Relaxed point defects in AgGa5Se8 (P-4)

Each is one defect in a periodic cell, named by the atoms that it adds and removes. Nearby atoms may have rearranged, and its site needn't be the most stable one. Unless it was free, the lattice is the bulk crystal's, which may come from another functional.

One Se vacancy (Ag4Ga20Se31, charge +2), relaxed in r2SCAN+rVV10:
55
Lattice="-11.176 0 0 0 -11.176 0 -5.588 -5.588 10.8685" pbc="T T T"
Ga -2.836 -8.415 0.021
Ag -5.803 -5.78 0.004
Ga -8.328 -2.802 0.048
Ga -2.841 -2.836 0.02
Ag -5.496 -0.089 0.091
Se -1.483 -6.887 1.361
Se -4.132 -4.296 1.455
Se -3.986 -9.804 1.596
Se -9.574 -4.224 1.561
Se -1.635 -1.41 1.602
Se -7.163 -1.349 1.565
Se -7.32 -7.098 1.655
Ga -5.578 -8.413 2.631
Ga -11.174 -2.815 2.578
Ga -5.604 -2.813 2.565
Ga -11.596 -8.078 2.99
Se -9.735 -12.481 3.961
Se -4.177 -12.525 4.007
Se -7.081 -9.846 3.998
Se -9.763 -6.936 4.018
Se -4.157 -6.894 3.994
Se -12.628 -4.256 4.011
Se -7.023 -4.266 4.007
Se -12.7 -9.884 4.05
Ga -2.802 -13.965 5.441
Ga -11.122 -11.184 5.447
Ga -5.638 -11.206 5.427
Ga -8.371 -2.781 5.405
Ga -8.37 -8.408 5.501
Ga -2.874 -8.34 5.494
Ga -5.586 -5.571 5.457
Ga -11.2 -5.545 5.485
Se -12.506 -12.584 6.839
Se -6.923 -12.64 6.889
Se -9.866 -9.726 6.904
Se -4.365 -9.687 6.864
Se -12.496 -7.049 6.893
Se -6.891 -7.039 6.887
Se -9.815 -4.123 6.854
Se -4.261 -4.126 6.896
Ga -13.99 -11.078 8.169
Ga -8.385 -11.181 8.297
Ga -8.358 -5.575 8.292
Ga -13.945 -5.541 8.274
Se -12.3 -15.308 9.254
Se -15.256 -12.764 9.275
Se -12.544 -9.624 9.345
Se -9.779 -7.162 9.317
Se -6.949 -15.162 9.375
Se -9.805 -12.752 9.359
Se -6.98 -9.609 9.354
Se -15.288 -7.128 9.38
Ga -13.318 -13.53 10.38
Ag -16.578 -11.102 10.717
Ag -5.884 -5.899 10.652

One Se vacancy (Ag4Ga20Se31, charge -2), relaxed in r2SCAN+rVV10:
55
Lattice="-11.176 0 0 0 -11.176 0 -5.588 -5.588 10.8685" pbc="T T T"
Ga -2.844 -8.346 0.046
Ag -0.101 -5.626 0.041
Ga -8.369 -8.386 0.051
Se -3.988 -4.179 1.419
Se -7.057 -1.405 1.417
Se -4.037 -9.806 1.538
Se -9.62 -4.215 1.498
Se -1.553 -1.364 1.455
Se -9.663 -9.754 1.566
Se -7.118 -6.979 1.556
Se -1.711 -6.912 1.625
Ga -11.205 -2.804 2.546
Ga -11.231 -8.298 2.624
Ga -5.593 -2.875 2.586
Ga -5.628 -8.456 2.687
Se -9.8 -12.479 3.939
Se -7.061 -9.995 3.929
Se -4.143 -12.574 3.986
Se -12.679 -9.809 4.031
Se -9.781 -6.942 3.998
Se -12.624 -4.25 4.007
Se -7.033 -4.291 4.079
Se -4.498 -6.932 4.327
Ga -8.425 -2.772 5.344
Ga -11.205 -11.155 5.449
Ga -5.61 -11.214 5.37
Ga -11.137 -5.6 5.394
Ga -2.862 -8.34 5.472
Ga -2.834 -2.851 5.458
Ga -7.97 -8.173 5.662
Ga -6.202 -5.778 6.021
Se -6.942 -12.65 6.817
Se -9.858 -9.766 6.823
Se -9.772 -4.158 6.824
Se -12.503 -12.67 6.858
Se -4.271 -9.804 6.863
Se -12.497 -7.01 6.867
Se -4.264 -4.174 6.863
Ga -7.856 -5.417 8.005
Ga -8.461 -11.198 8.196
Ga -13.98 -5.543 8.243
Ga -13.937 -11.203 8.271
Se -9.409 -6.962 9.062
Se -6.968 -9.669 9.247
Se -9.822 -12.777 9.319
Se -12.541 -9.599 9.305
Se -15.379 -7.147 9.297
Se -12.55 -15.234 9.401
Se -6.86 -14.971 9.445
Se -15.349 -12.703 9.405
Ga -8.331 -8.342 10.738
Ag -10.985 -5.696 10.701
Ag -11.19 -11.199 10.835
Ga -13.977 -8.401 10.831
Ag -5.561 -5.558 10.804

One Se vacancy (Ag4Ga20Se31, charge -1, atomic moments summing to 0.7 μB), loosely relaxed in r2SCAN+rVV10:
55
Lattice="-11.176 0 0 0 -11.176 0 -5.588 -5.588 10.8685" pbc="T T T"
Ga -8.369 -8.384 0.026
Ga -2.821 -8.379 0.015
Ag -0.068 -5.595 0.028
Se -3.978 -4.191 1.443
Se -7.043 -1.382 1.426
Se -4.043 -9.801 1.536
Se -7.144 -6.957 1.539
Se -9.616 -4.202 1.521
Se -1.569 -1.359 1.474
Se -9.626 -9.777 1.558
Se -1.657 -6.94 1.587
Ga -5.613 -8.396 2.643
Ga -11.204 -8.345 2.606
Ga -5.575 -2.854 2.582
Ga -11.207 -2.792 2.555
Se -9.782 -12.475 3.947
Se -4.141 -12.544 3.992
Se -7.05 -9.909 3.985
Se -12.667 -9.809 4.023
Se -9.761 -6.915 4.01
Se -12.626 -4.257 4.006
Se -7.017 -4.271 4.068
Se -4.458 -6.909 4.286
Ga -11.208 -11.169 5.432
Ga -5.594 -11.206 5.409
Ga -11.163 -5.588 5.426
Ga -8.412 -2.77 5.35
Ga -2.851 -8.336 5.462
Ga -2.845 -2.851 5.454
Ga -8.228 -8.293 5.562
Ga -6.111 -5.751 5.953
Se -6.938 -12.642 6.831
Se -9.763 -4.166 6.833
Se -12.511 -12.661 6.856
Se -9.882 -9.768 6.871
Se -4.258 -9.78 6.868
Se -12.502 -7.021 6.881
Se -4.285 -4.17 6.896
Ga -7.939 -5.507 7.99
Ga -8.414 -11.193 8.235
Ga -13.948 -11.2 8.283
Ga -13.984 -5.559 8.268
Se -9.467 -7.016 9.088
Se -6.941 -9.632 9.246
Se -9.804 -12.766 9.322
Se -12.548 -9.607 9.33
Se -15.388 -7.153 9.316
Se -12.546 -15.218 9.371
Se -6.871 -15.058 9.381
Se -15.369 -12.715 9.39
Ag -10.995 -5.668 10.688
Ag -16.742 -16.739 10.835
Ag -11.172 -11.198 10.847
Ga -8.327 -8.358 10.762
Ga -13.976 -8.387 10.85

One Ag vacancy (Ag3Ga20Se32, charge -1), relaxed in r2SCAN+rVV10:
55
Lattice="-11.176 0 0 0 -11.176 0 -5.588 -5.588 10.8685" pbc="T T T"
Ga -8.434 -8.449 0.019
Ga -2.714 -8.439 0
Ag -11.168 -5.581 0
Ga -2.75 -2.749 0.018
Se -9.812 -9.885 1.34
Se -1.383 -1.292 1.324
Se -4.02 -9.814 1.541
Se -7.182 -6.986 1.502
Se -1.59 -6.934 1.538
Se -9.583 -4.217 1.544
Se -4.001 -4.199 1.518
Se -7.151 -1.348 1.52
Ga -11.158 -8.378 2.51
Ga -5.601 -8.393 2.549
Ga -11.199 -2.774 2.507
Ga -5.582 -2.774 2.54
Se -9.75 -12.504 3.986
Se -4.132 -12.495 3.99
Se -12.607 -9.818 3.994
Se -7.051 -9.847 3.997
Se -9.75 -6.933 4.013
Se -4.172 -6.923 4.003
Se -12.604 -4.232 4.005
Se -7.013 -4.241 3.991
Ga -13.972 -13.968 5.443
Ga -11.183 -11.172 5.421
Ga -5.592 -11.178 5.435
Ga -2.798 -8.38 5.433
Ga -5.597 -5.582 5.446
Ga -8.392 -2.792 5.418
Ga -8.378 -8.38 5.452
Ga -11.179 -5.583 5.454
Se -6.897 -12.665 6.871
Se -12.493 -12.616 6.872
Se -9.84 -9.758 6.87
Se -4.276 -9.714 6.877
Se -12.519 -7.035 6.884
Se -6.896 -7.046 6.88
Se -9.816 -4.154 6.88
Se -4.256 -4.146 6.871
Ga -13.982 -11.17 8.288
Ga -8.365 -11.207 8.29
Ga -13.993 -5.603 8.342
Ga -8.344 -5.581 8.347
Se -12.558 -15.171 9.323
Se -15.385 -12.737 9.333
Se -12.608 -9.574 9.349
Se -6.974 -9.622 9.328
Se -9.792 -7.179 9.323
Se -9.75 -12.776 9.369
Se -6.865 -15.424 9.565
Se -15.483 -6.923 9.558
Ag -11.183 -11.167 10.835
Ag -11.165 -5.58 10.823
Ga -14.046 -8.322 10.859

One Ga vacancy (Ag4Ga19Se32, charge -3), relaxed in r2SCAN+rVV10:
55
Lattice="-11.176 0 0 0 -11.176 0 -5.588 -5.588 10.8685" pbc="T T T"
Ga -2.796 -8.385 0.015
Ga -8.383 -2.798 0.008
Ga -8.383 -8.383 0.055
Se -3.987 -9.82 1.537
Se -7.099 -7.002 1.544
Se -1.601 -6.942 1.526
Se -9.594 -4.237 1.531
Se -4.033 -4.189 1.506
Se -7.172 -1.353 1.523
Se -1.542 -1.395 1.486
Se -9.657 -9.756 1.562
Ga -11.172 -2.815 2.579
Ga -5.594 -2.77 2.579
Ga -5.62 -8.513 2.672
Ga -11.148 -8.244 2.673
Se -9.781 -12.521 4.006
Se -4.147 -12.518 4.013
Se -12.616 -9.833 4.02
Se -4.151 -6.924 4.024
Se -12.623 -4.24 4.012
Se -6.985 -4.238 4.007
Se -7.03 -9.785 4.082
Se -9.74 -6.967 4.08
Ga -5.655 -11.142 5.359
Ga -13.971 -8.384 5.447
Ga -11.12 -5.621 5.362
Ga -8.382 -2.795 5.422
Ga -2.797 -2.795 5.432
Ga -11.161 -11.133 5.51
Ga -5.616 -5.64 5.511
Se -6.915 -12.632 6.846
Se -9.83 -9.746 6.792
Se -6.93 -7.033 6.807
Se -9.839 -4.146 6.846
Se -12.51 -12.653 6.866
Se -4.254 -9.766 6.859
Se -12.501 -7.014 6.865
Se -4.247 -4.135 6.857
Ga -8.532 -11.165 8.169
Ga -8.232 -5.613 8.177
Ga -13.956 -11.175 8.262
Ga -13.982 -5.603 8.263
Se -6.964 -15.152 9.344
Se -7.038 -9.672 9.298
Se -12.554 -9.603 9.342
Se -15.389 -7.164 9.349
Se -9.733 -7.093 9.312
Se -12.592 -15.222 9.37
Se -9.805 -12.785 9.35
Se -15.356 -12.718 9.375
Ag -5.573 -16.725 10.842
Ag -11.177 -11.194 10.845
Ga -8.381 -8.387 10.821
Ag -5.621 -11.156 10.856
Ag -11.148 -5.597 10.86

One interstitial Se atom (Ag4Ga20Se33, charge -2), loosely relaxed in r2SCAN+rVV10:
57
Lattice="-11.176 0 0 0 -11.176 0 -5.588 -5.588 10.8685" pbc="T T T"
Ga -2.833 -8.403 0.084
Ag -5.653 -5.724 0.118
Ga -8.459 -2.792 0.144
Ag -11.104 -11.102 0.204
Ag -0.39 -5.375 0.225
Ga -8.258 -8.846 0.316
Se -4.042 -9.928 1.536
Se -4.047 -4.234 1.518
Se -1.638 -1.451 1.462
Se -7.11 -7.197 1.64
Se -9.709 -4.24 1.614
Se -7.128 -1.388 1.603
Se -1.783 -7.002 1.732
Se -9.402 -10.196 1.963
Ga -10.878 -8.264 2.057
Ga -5.509 -8.51 2.731
Ga -11.386 -2.908 2.662
Ga -5.548 -2.798 2.661
Se -12.481 -9.754 3.826
Se -9.836 -12.651 3.939
Se -4.149 -6.807 3.889
Se -9.712 -6.894 3.954
Se -7.03 -4.301 3.982
Se -4.14 -12.486 4.084
Se -6.874 -9.908 4.253
Se -12.743 -4.16 4.25
Ga -13.776 -8.234 5.161
Ga -11.146 -11.108 5.268
Ga -8.406 -8.384 5.399
Ga -5.642 -5.698 5.418
Ga -11.198 -5.605 5.381
Ga -8.561 -2.928 5.363
Ga -5.377 -11.228 5.803
Ga -3.075 -13.644 5.957
Se -7.207 -12.751 6.741
Se -4.07 -9.274 6.676
Se -9.883 -9.736 6.805
Se -12.424 -7.087 6.835
Se -12.306 -12.428 6.885
Se -6.97 -7.069 6.889
Se -4.344 -4.37 6.937
Se -9.912 -4.22 6.884
Se -4.41 -12.382 7.856
Ga -13.845 -10.792 7.967
Ga -8.509 -11.295 8.205
Ga -13.967 -5.74 8.261
Ga -8.407 -5.591 8.318
Se -7.054 -9.701 9.209
Se -12.643 -15.217 9.258
Se -9.84 -7.191 9.312
Se -6.982 -15.245 9.447
Se -9.869 -12.814 9.408
Se -15.421 -7.153 9.477
Se -12.583 -9.618 9.555
Se -15.756 -13.17 10.701
Ga -8.43 -8.448 10.804
Ag -11.239 -5.605 10.815

One interstitial Se atom (Ag4Ga20Se33, charge -1, atomic moments summing to 0.7 μB), loosely relaxed in r2SCAN+rVV10:
57
Lattice="-11.176 0 0 0 -11.176 0 -5.588 -5.588 10.8685" pbc="T T T"
Ag -11.153 -11.133 0.143
Ga -2.833 -8.451 0.063
Ag -5.648 -5.699 0.119
Ga -8.385 -2.761 0.069
Ga -8.254 -8.711 0.261
Ag -0.23 -5.468 0.25
Se -4.041 -4.232 1.529
Se -1.644 -1.43 1.476
Se -4.049 -9.902 1.567
Se -7.16 -7.106 1.64
Se -9.609 -4.226 1.561
Se -7.136 -1.361 1.585
Se -1.697 -7.051 1.695
Se -9.531 -10.028 1.859
Ga -11.275 -2.85 2.546
Ga -11.128 -8.424 2.568
Ga -5.563 -2.79 2.638
Ga -5.558 -8.473 2.703
Se -9.805 -12.598 3.923
Se -4.175 -6.798 3.903
Se -12.588 -9.839 3.96
Se -9.736 -6.931 4.011
Se -7.036 -4.29 3.994
Se -4.152 -12.516 4.086
Se -12.66 -4.255 4.061
Se -6.915 -9.918 4.181
Ga -13.851 -8.184 5.251
Ga -11.133 -11.185 5.364
Ga -8.362 -8.426 5.438
Ga -11.184 -5.604 5.436
Ga -8.551 -2.909 5.367
Ga -13.977 -13.913 5.541
Ga -5.618 -5.622 5.455
Ga -5.451 -11.234 5.782
Se -4.097 -9.319 6.711
Se -7.202 -12.757 6.763
Se -9.873 -9.754 6.846
Se -12.432 -12.516 6.879
Se -6.949 -7.057 6.898
Se -12.456 -7.028 6.869
Se -9.942 -4.189 6.887
Se -4.274 -4.191 6.897
Ga -13.867 -10.794 8.046
Se -4.531 -12.218 8.156
Ga -8.467 -11.293 8.255
Ga -13.974 -5.624 8.279
Ga -8.472 -5.637 8.295
Se -12.572 -15.193 9.316
Se -7.019 -9.721 9.301
Se -9.868 -7.24 9.307
Se -7.042 -15.301 9.394
Se -9.859 -12.803 9.431
Se -15.39 -7.112 9.443
Se -12.49 -9.581 9.488
Se -15.791 -13.325 10.312
Ga -8.428 -8.451 10.812
Ag -11.188 -5.621 10.827

One interstitial Se atom (Ag4Ga20Se33, charge -3, atomic moments summing to 0.7 μB), loosely relaxed in r2SCAN+rVV10:
57
Lattice="-11.176 0 0 0 -11.176 0 -5.588 -5.588 10.8685" pbc="T T T"
Ga -2.828 -8.397 0.089
Ag -5.672 -5.728 0.124
Ga -8.41 -2.795 0.132
Ag -11.101 -11.11 0.18
Ga -8.275 -8.853 0.307
Ag -0.414 -5.323 0.259
Se -4.038 -9.921 1.535
Se -4.07 -4.21 1.502
Se -1.61 -1.475 1.457
Se -7.089 -7.234 1.643
Se -9.658 -4.238 1.592
Se -7.117 -1.382 1.604
Se -1.779 -7.003 1.731
Se -9.415 -10.201 1.953
Ga -10.86 -8.244 2.063
Ga -11.347 -2.942 2.642
Ga -5.531 -2.761 2.698
Ga -5.501 -8.534 2.762
Se -12.483 -9.747 3.811
Se -9.848 -12.639 3.95
Se -4.164 -6.793 3.891
Se -9.672 -6.925 3.961
Se -7.042 -4.297 3.983
Se -4.111 -12.505 4.081
Se -12.695 -4.25 4.147
Se -6.856 -9.953 4.258
Ga -13.768 -8.215 5.143
Ga -11.156 -11.079 5.281
Ga -11.171 -5.623 5.338
Ga -8.379 -8.43 5.412
Ga -5.68 -5.722 5.431
Ga -8.57 -2.924 5.359
Ga -5.316 -11.269 5.801
Ga -14.151 -13.764 6.009
Se -7.23 -12.736 6.725
Se -4.055 -9.252 6.653
Se -9.874 -9.729 6.805
Se -12.455 -7.034 6.819
Se -12.242 -12.312 6.947
Se -7.005 -7.073 6.893
Se -9.913 -4.242 6.873
Se -4.506 -4.423 6.995
Se -4.452 -12.301 7.884
Ga -13.845 -10.762 7.957
Ga -8.539 -11.308 8.202
Ga -14.065 -5.733 8.24
Ga -8.401 -5.582 8.32
Se -12.695 -15.219 9.227
Se -7.082 -9.707 9.21
Se -9.857 -7.16 9.317
Se -9.88 -12.826 9.428
Se -6.981 -15.238 9.455
Se -12.546 -9.605 9.539
Se -15.428 -7.202 9.496
Se -15.732 -13.124 10.729
Ga -8.444 -8.434 10.795
Ag -11.265 -5.559 10.804

One interstitial Ag atom (Ag5Ga20Se32, charge +1), relaxed in r2SCAN+rVV10:
57
Lattice="-11.176 0 0 0 -11.176 0 -5.588 -5.588 10.8685" pbc="T T T"
Ga -2.771 -8.358 0.007
Ag -5.596 -5.617 0.016
Ag -11.16 -5.546 0.008
Ga -2.821 -2.833 0.015
Se -9.886 -9.676 1.271
Se -6.882 -1.499 1.264
Se -1.61 -6.879 1.527
Se -3.97 -9.782 1.568
Se -7.201 -6.962 1.559
Se -3.977 -4.3 1.554
Se -9.57 -4.208 1.574
Se -1.626 -1.388 1.558
Ga -5.518 -8.293 2.534
Ga -11.262 -2.878 2.533
Ga -11.245 -8.287 2.624
Ga -5.524 -2.879 2.626
Ag -8.389 -11.184 2.662
Se -4.141 -12.514 4.008
Se -12.629 -9.824 4.009
Se -9.731 -6.905 4.019
Se -4.119 -6.869 4.022
Se -12.656 -4.302 4.02
Se -7.041 -4.261 4.019
Se -9.889 -12.667 4.14
Se -6.887 -9.687 4.134
Ga -5.552 -11.218 5.485
Ga -11.228 -11.137 5.486
Ga -13.98 -8.369 5.461
Ga -8.404 -8.331 5.512
Ga -11.192 -5.595 5.46
Ga -5.588 -5.583 5.46
Ga -13.964 -2.804 5.455
Ga -8.365 -2.849 5.516
Se -12.5 -12.641 6.894
Se -6.91 -12.633 6.895
Se -9.845 -9.74 6.887
Se -4.253 -9.74 6.888
Se -12.488 -7.056 6.901
Se -6.888 -7.024 6.914
Se -9.856 -4.186 6.907
Se -4.266 -4.138 6.89
Ga -13.971 -11.192 8.272
Ga -8.381 -11.183 8.319
Ga -13.967 -5.592 8.28
Ga -8.377 -5.607 8.322
Se -12.581 -15.159 9.314
Se -6.98 -15.169 9.314
Se -9.803 -12.752 9.347
Se -15.421 -12.709 9.326
Se -12.534 -9.658 9.321
Se -6.968 -9.597 9.342
Se -15.357 -7.19 9.321
Se -9.796 -7.194 9.325
Ag -11.007 -16.58 10.715
Ag -5.761 -5.77 10.714
Ga -13.97 -13.903 10.819
Ga -13.974 -8.461 10.822

One interstitial Ga atom (Ag4Ga21Se32, charge +3), loosely relaxed in r2SCAN+rVV10:
57
Lattice="-11.176 0 0 0 -11.176 0 -5.588 -5.588 10.8685" pbc="T T T"
Se -9.775 -9.742 1.327
Se -6.971 -1.353 1.327
Se -1.509 -6.893 1.483
Se -4.051 -4.206 1.506
Se -1.644 -1.329 1.543
Se -3.929 -9.757 1.559
Se -7.212 -6.939 1.551
Se -9.536 -4.156 1.561
Ga -5.472 -8.236 2.443
Ga -11.291 -2.862 2.426
Ga -8.376 -11.14 2.662
Ga -11.233 -8.289 2.685
Ga -5.512 -2.799 2.69
Se -4.103 -12.452 4.002
Se -12.638 -9.814 3.997
Se -9.71 -6.875 3.989
Se -4.125 -6.848 3.987
Se -12.623 -4.248 3.98
Se -7.033 -4.217 3.994
Se -9.804 -12.543 4.073
Se -6.942 -9.743 4.075
Ga -13.927 -13.951 5.436
Ga -2.809 -8.328 5.44
Ga -11.178 -5.551 5.43
Ga -5.574 -5.555 5.436
Ga -8.297 -13.989 5.525
Ga -5.526 -11.235 5.511
Ga -11.218 -11.049 5.503
Ga -8.443 -8.287 5.52
Se -12.458 -12.602 6.873
Se -6.882 -12.611 6.93
Se -9.841 -9.687 6.915
Se -4.264 -9.7 6.873
Se -12.473 -7.023 6.863
Se -6.883 -7.009 6.879
Se -9.844 -4.116 6.865
Se -4.253 -4.096 6.854
Ga -13.95 -5.552 8.22
Ga -13.955 -11.155 8.262
Ga -8.367 -11.144 8.344
Ga -8.374 -5.564 8.292
Se -6.941 -15.154 9.294
Se -12.526 -15.143 9.256
Se -15.396 -12.7 9.326
Se -12.533 -9.593 9.325
Se -6.967 -9.537 9.344
Se -15.384 -7.122 9.259
Se -9.822 -7.13 9.303
Se -9.782 -12.73 9.352
Ag -10.99 -16.53 10.727
Ga -13.866 -13.867 10.747
Ga -14.055 -8.419 10.745
Ag -5.751 -5.738 10.718
Ga -8.319 -13.931 10.849
Ag -16.704 -11.064 10.835
Ag -11.205 -11.201 10.853
Ga -8.43 -8.352 10.851

One interstitial Ga atom (Ag4Ga21Se32, charge +1), loosely relaxed in r2SCAN+rVV10:
57
Lattice="-11.176 0 0 0 -11.176 0 -5.588 -5.588 10.8685" pbc="T T T"
Ga -2.696 -8.321 0.034
Se -9.772 -9.683 1.34
Se -6.987 -1.612 1.295
Se -3.923 -9.751 1.536
Se -7.21 -6.847 1.513
Se -3.946 -4.256 1.51
Se -9.623 -4.234 1.544
Se -1.605 -1.351 1.539
Ga -7.24 -10.302 1.614
Se -1.53 -6.857 1.557
Ga -5.603 -8.325 2.484
Ga -5.482 -2.875 2.639
Ga -11.183 -2.768 2.552
Ga -11.181 -8.273 2.669
Se -9.691 -12.464 3.928
Se -4.152 -12.472 3.995
Se -12.592 -9.809 3.993
Se -4.153 -6.884 3.965
Se -12.601 -4.238 3.987
Se -7.02 -4.248 3.993
Se -9.69 -6.9 4.082
Se -7.018 -9.669 4.234
Ga -8.383 -13.94 5.408
Ga -11.141 -11.169 5.394
Ga -2.792 -8.341 5.406
Ga -5.582 -5.584 5.431
Ga -11.172 -5.544 5.447
Ga -13.954 -2.792 5.416
Ga -5.594 -11.192 5.48
Ga -8.438 -8.321 5.672
Se -12.455 -12.643 6.815
Se -4.238 -9.713 6.835
Se -6.924 -12.636 6.877
Se -9.931 -9.767 6.946
Se -12.485 -7.021 6.863
Se -6.868 -6.954 6.95
Se -9.844 -4.09 6.862
Se -4.25 -4.133 6.851
Ga -13.919 -11.165 8.159
Ga -13.967 -5.589 8.25
Ga -8.399 -11.191 8.305
Ga -8.345 -5.494 8.29
Se -15.403 -12.669 9.209
Se -9.728 -7.168 9.239
Se -12.584 -15.169 9.332
Se -6.918 -15.128 9.34
Se -12.538 -9.629 9.279
Se -6.967 -9.597 9.294
Se -15.383 -7.17 9.295
Se -9.77 -12.768 9.383
Ag -10.943 -5.5 10.69
Ga -14.004 -13.787 10.767
Ag -11.153 -11.152 10.835
Ag -5.572 -11.154 10.797
Ga -14.055 -8.531 10.758
Ga -8.36 -8.38 10.848
Ag -5.687 -5.709 10.763

One interstitial Ga atom (Ag4Ga21Se32, charge +2, atomic moments summing to 0.7 μB), loosely relaxed in r2SCAN+rVV10:
57
Lattice="-11.176 0 0 0 -11.176 0 -5.588 -5.588 10.8685" pbc="T T T"
Ag -5.549 -11.089 0.04
Ga -2.797 -2.767 0.007
Se -9.777 -9.696 1.245
Se -7.083 -1.648 1.421
Se -7.194 -6.915 1.522
Se -1.532 -6.911 1.516
Se -3.968 -4.266 1.5
Se -9.617 -4.246 1.533
Se -3.947 -9.746 1.565
Se -1.594 -1.343 1.557
Ga -7.426 -10.385 1.714
Ga -5.459 -8.195 2.529
Ga -11.164 -2.765 2.55
Ga -11.181 -8.295 2.662
Ga -5.46 -2.897 2.686
Se -9.691 -12.458 3.948
Se -4.105 -12.49 3.987
Se -12.586 -9.822 3.986
Se -9.689 -6.879 4.008
Se -4.082 -6.795 4.014
Se -7.016 -4.257 4.019
Se -12.586 -4.239 3.971
Se -6.899 -9.662 4.128
Ga -8.376 -13.934 5.42
Ga -11.139 -11.165 5.41
Ga -13.941 -8.343 5.41
Ga -11.168 -5.55 5.43
Ga -13.921 -2.805 5.425
Ga -5.542 -11.231 5.464
Ga -5.59 -5.57 5.481
Ga -8.44 -8.311 5.55
Se -12.447 -12.633 6.834
Se -4.239 -9.707 6.818
Se -9.84 -4.106 6.848
Se -6.909 -12.617 6.873
Se -9.874 -9.727 6.897
Se -12.453 -7.034 6.861
Se -6.899 -7.013 6.929
Se -4.235 -4.115 6.875
Ga -13.918 -11.148 8.16
Ga -13.942 -5.591 8.227
Ga -8.381 -11.16 8.3
Ga -8.377 -5.528 8.285
Se -15.406 -12.64 9.221
Se -12.538 -15.181 9.309
Se -6.93 -15.147 9.304
Se -9.773 -12.75 9.344
Se -12.521 -9.622 9.282
Se -6.99 -9.545 9.309
Se -15.372 -7.169 9.258
Se -9.809 -7.075 9.37
Ga -13.956 -13.786 10.694
Ga -14.081 -8.547 10.727
Ag -5.726 -5.753 10.708
Ag -11.175 -11.184 10.836
Ag -5.605 -11.124 10.796
Ga -8.314 -13.936 10.855

Se in place of one Ag atom (Ag3Ga20Se33, charge +3), relaxed in r2SCAN+rVV10:
56
Lattice="-11.176 0 0 0 -11.176 0 -5.588 -5.588 10.8685" pbc="T T T"
Ag -5.587 -11.166 0.018
Ga -2.845 -8.302 0.187
Ga -8.321 -2.88 0.17
Se -9.58 -9.695 1.471
Se -7.174 -6.958 1.509
Se -4.003 -4.217 1.522
Se -1.635 -1.448 1.472
Se -4.02 -9.83 1.583
Se -1.539 -6.875 1.567
Se -9.645 -4.279 1.574
Se -7.156 -1.335 1.565
Ga -5.601 -8.381 2.592
Ga -5.576 -2.779 2.584
Ga -11.221 -8.325 2.664
Ga -11.16 -2.834 2.654
Se -9.75 -12.487 3.981
Se -4.115 -12.497 3.993
Se -12.621 -9.847 3.999
Se -7.04 -9.844 4.001
Se -9.723 -6.933 4.035
Se -4.157 -6.895 3.971
Se -12.638 -4.252 4.031
Se -7.019 -4.262 3.963
Ga -11.179 -11.173 5.448
Ga -5.578 -11.174 5.429
Ga -2.818 -8.366 5.406
Ga -5.595 -5.584 5.411
Ga -8.356 -2.788 5.383
Ga -13.965 -13.938 5.471
Ga -8.379 -8.418 5.469
Ga -11.174 -5.585 5.461
Se -6.89 -12.662 6.85
Se -12.47 -12.62 6.9
Se -9.862 -9.747 6.895
Se -4.268 -9.702 6.865
Se -12.507 -7.06 6.883
Se -6.869 -7.064 6.869
Se -9.811 -4.12 6.864
Se -4.299 -4.12 6.863
Ga -13.976 -11.158 8.243
Ga -8.357 -11.206 8.23
Ga -8.404 -5.67 8.183
Ga -13.937 -5.514 8.17
Se -12.51 -15.214 9.305
Se -9.718 -12.815 9.343
Se -15.397 -12.728 9.284
Se -6.964 -9.618 9.285
Se -9.852 -7.131 9.309
Se -6.974 -15.25 9.437
Se -12.6 -9.569 9.362
Se -15.347 -7.142 9.379
Ga -13.887 -13.875 10.727
Ga -8.477 -8.48 10.732
Ag -11.151 -11.203 10.807
Ag -5.584 -11.17 10.801
Se -16.747 -5.616 10.844

Se in place of one Ag atom (Ag3Ga20Se33, charge +1), relaxed in r2SCAN+rVV10:
56
Lattice="-11.176 0 0 0 -11.176 0 -5.588 -5.588 10.8685" pbc="T T T"
Ag -5.544 -5.59 0.009
Ag -5.594 -0.007 0.005
Ga -8.304 -2.898 0.056
Se -10.679 -0.419 0.521
Se -4.022 -9.8 1.514
Se -1.609 -6.95 1.468
Se -7.16 -6.921 1.527
Se -9.631 -4.271 1.525
Se -4.003 -4.168 1.528
Se -7.176 -1.371 1.531
Se -1.645 -1.434 1.49
Se -9.452 -9.619 1.646
Ga -5.577 -8.366 2.553
Ga -11.248 -8.314 2.593
Ga -11.165 -2.818 2.582
Ga -5.583 -2.755 2.59
Se -9.754 -12.502 3.985
Se -4.125 -12.467 3.997
Se -12.642 -9.837 3.984
Se -6.997 -9.822 4.016
Se -9.782 -6.916 4.026
Se -4.156 -6.885 3.981
Se -12.646 -4.268 4.002
Se -7.031 -4.241 3.975
Ga -2.804 -13.964 5.427
Ga -11.192 -11.173 5.42
Ga -8.389 -8.383 5.435
Ga -2.819 -8.361 5.41
Ga -5.623 -5.59 5.42
Ga -8.384 -2.791 5.419
Ga -5.586 -11.157 5.458
Ga -11.207 -5.563 5.46
Se -9.855 -9.749 6.847
Se -12.493 -12.635 6.857
Se -6.902 -12.643 6.863
Se -4.252 -9.701 6.885
Se -12.548 -7.024 6.892
Se -6.931 -7.03 6.863
Se -9.856 -4.12 6.852
Se -4.308 -4.12 6.856
Ga -13.949 -11.172 8.249
Ga -13.999 -5.519 8.228
Ga -8.4 -11.215 8.252
Ga -8.386 -5.552 8.278
Se -6.944 -15.254 9.346
Se -12.551 -15.203 9.326
Se -9.816 -12.754 9.331
Se -15.393 -12.718 9.297
Se -12.524 -9.62 9.321
Se -7.001 -9.609 9.282
Se -9.867 -7.124 9.26
Se -15.36 -7.187 9.384
Ga -8.492 -8.416 10.726
Ga -8.369 -14.019 10.803
Ga -13.917 -13.867 10.782
Ag -5.622 -11.167 10.807
